Relaxed crystal structures

TbRhIn5 (P4/mmm), relaxed in PBE:
{"group": "P4/mmm", "cell": {"a": 4.677, "c": 7.509}, "sites": [["Tb", "1a", 0, 0, 0], ["Rh", "1b", 0, 0, 0.5], ["In", "1c", 0.5, 0.5, 0], ["In", "4i", 0, 0.5, 0.3012]]}

TbPdIn (P-62m), relaxed in PBE:
{"group": "P-62m", "cell": {"a": 7.745, "c": 3.86}, "sites": [["Tb", "3g", 0.5926, 0, 0.5], ["In", "3f", 0.2596, 0, 0], ["Pd", "2c", "1/3", "2/3", 0], ["Pd", "1b", 0, 0, 0.5]]}

TbRhIn (P-62m), relaxed in PBE:
{"group": "P-62m", "cell": {"a": 7.56, "c": 3.926}, "sites": [["Tb", "3g", 0.5932, 0, 0.5], ["In", "3f", 0.2568, 0, 0], ["Rh", "2c", "1/3", "2/3", 0], ["Rh", "1b", 0, 0, 0.5]]}

TbPtIn (P-62m), relaxed in PBE:
{"group": "P-62m", "cell": {"a": 7.697, "c": 3.89}, "sites": [["Tb", "3g", 0.5938, 0, 0.5], ["In", "3f", 0.2601, 0, 0], ["Pt", "2c", "1/3", "2/3", 0], ["Pt", "1b", 0, 0, 0.5]]}

TbNiIn2 (Cmcm), relaxed in PBE:
{"group": "Cmcm", "cell": {"a": 4.346, "b": 10.536, "c": 7.389}, "sites": [["Tb", "4c", 0, 0.4324, 0.25], ["Ni", "4c", 0, 0.7129, 0.25], ["In", "8f", 0, 0.1438, 0.0492]]}

TbPd4In3 (Im-3m), relaxed in PBE:
{"group": "Im-3m", "cell": {"a": 6.728}, "sites": [["Tb", "2a", 0, 0, 0], ["In", "6b", 0, 0.5, 0.5], ["Pd", "8c", 0.25, 0.25, 0.25]]}

TbPd4In3 (P4/mmm), relaxed in PBE:
{"group": "P4/mmm", "cell": {"a": 4.751, "c": 6.723}, "sites": [["Tb", "1a", 0, 0, 0], ["In", "1c", 0.5, 0.5, 0], ["In", "1b", 0, 0, 0.5], ["In", "1d", 0.5, 0.5, 0.5], ["Pd", "4i", 0, 0.5, 0.2643]]}

TbPd3In2 (P-3m1), relaxed in PBE:
{"group": "P-3m1", "cell": {"a": 4.772, "c": 5.842}, "sites": [["Tb", "1a", 0, 0, 0], ["Pd", "1b", 0, 0, 0.5], ["In", "2d", "1/3", "2/3", 0.3286], ["Pd", "2d", "1/3", "2/3", 0.8098]]}

TbAuIn (P-62m), relaxed in PBE:
{"group": "P-62m", "cell": {"a": 7.832, "c": 3.958}, "sites": [["Tb", "3g", 0.5971, 0, 0.5], ["In", "3f", 0.2623, 0, 0], ["Au", "2c", "1/3", "2/3", 0], ["Au", "1b", 0, 0, 0.5]]}

TbAuCd (P-62m), relaxed in PBE:
{"group": "P-62m", "cell": {"a": 7.815, "c": 3.939}, "sites": [["Tb", "3g", 0.5964, 0, 0.5], ["Cd", "3f", 0.2619, 0, 0], ["Au", "2c", "1/3", "2/3", 0], ["Au", "1b", 0, 0, 0.5]]}

TbPd2AgIn2 (P-3m1), relaxed in PBE:
{"group": "P-3m1", "cell": {"a": 4.729, "c": 6.31}, "sites": [["Tb", "1a", 0, 0, 0], ["Ag", "1b", 0, 0, 0.5], ["In", "2d", "1/3", "2/3", 0.3], ["Pd", "2d", "1/3", "2/3", 0.7558]]}

TbPd2CuIn2 (P-3m1), relaxed in PBE:
{"group": "P-3m1", "cell": {"a": 4.732, "c": 5.872}, "sites": [["Tb", "1a", 0, 0, 0], ["Cu", "1b", 0, 0, 0.5], ["In", "2d", "1/3", "2/3", 0.3361], ["Pd", "2d", "1/3", "2/3", 0.8203]]}

TbPd5In4 (R-3m), relaxed in PBE:
{"group": "R-3m", "cell": {"a": 4.747, "c": 28.807}, "sites": [["Tb", "3a", 0, 0, 0], ["Pd", "6c", 0, 0, 0.1039], ["In", "6c", 0, 0, 0.2009], ["Pd", "6c", 0, 0, 0.2972], ["In", "6c", 0, 0, 0.3998], ["Pd", "3b", 0, 0, 0.5]]}

TbNiIn (P-62m), relaxed in PBE:
{"group": "P-62m", "cell": {"a": 7.42, "c": 3.873}, "sites": [["Tb", "3g", 0.5883, 0, 0.5], ["In", "3f", 0.2523, 0, 0], ["Ni", "2c", "1/3", "2/3", 0], ["Ni", "1b", 0, 0, 0.5]]}

TbPd5In4 (C2/m), relaxed in PBE:
{"group": "C2/m", "cell": {"a": 14.146, "b": 4.749, "c": 5.796, "beta": 105.82}, "sites": [["Tb", "2a", 0, 0, 0], ["Pd", "2c", 0, 0, 0.5], ["In", "4i", 0.201, 0, 0.7932], ["In", "4i", 0.403, 0, 0.6113], ["Pd", "4i", 0.2041, 0, 0.3031], ["Pd", "4i", 0.3928, 0, 0.1094]]}
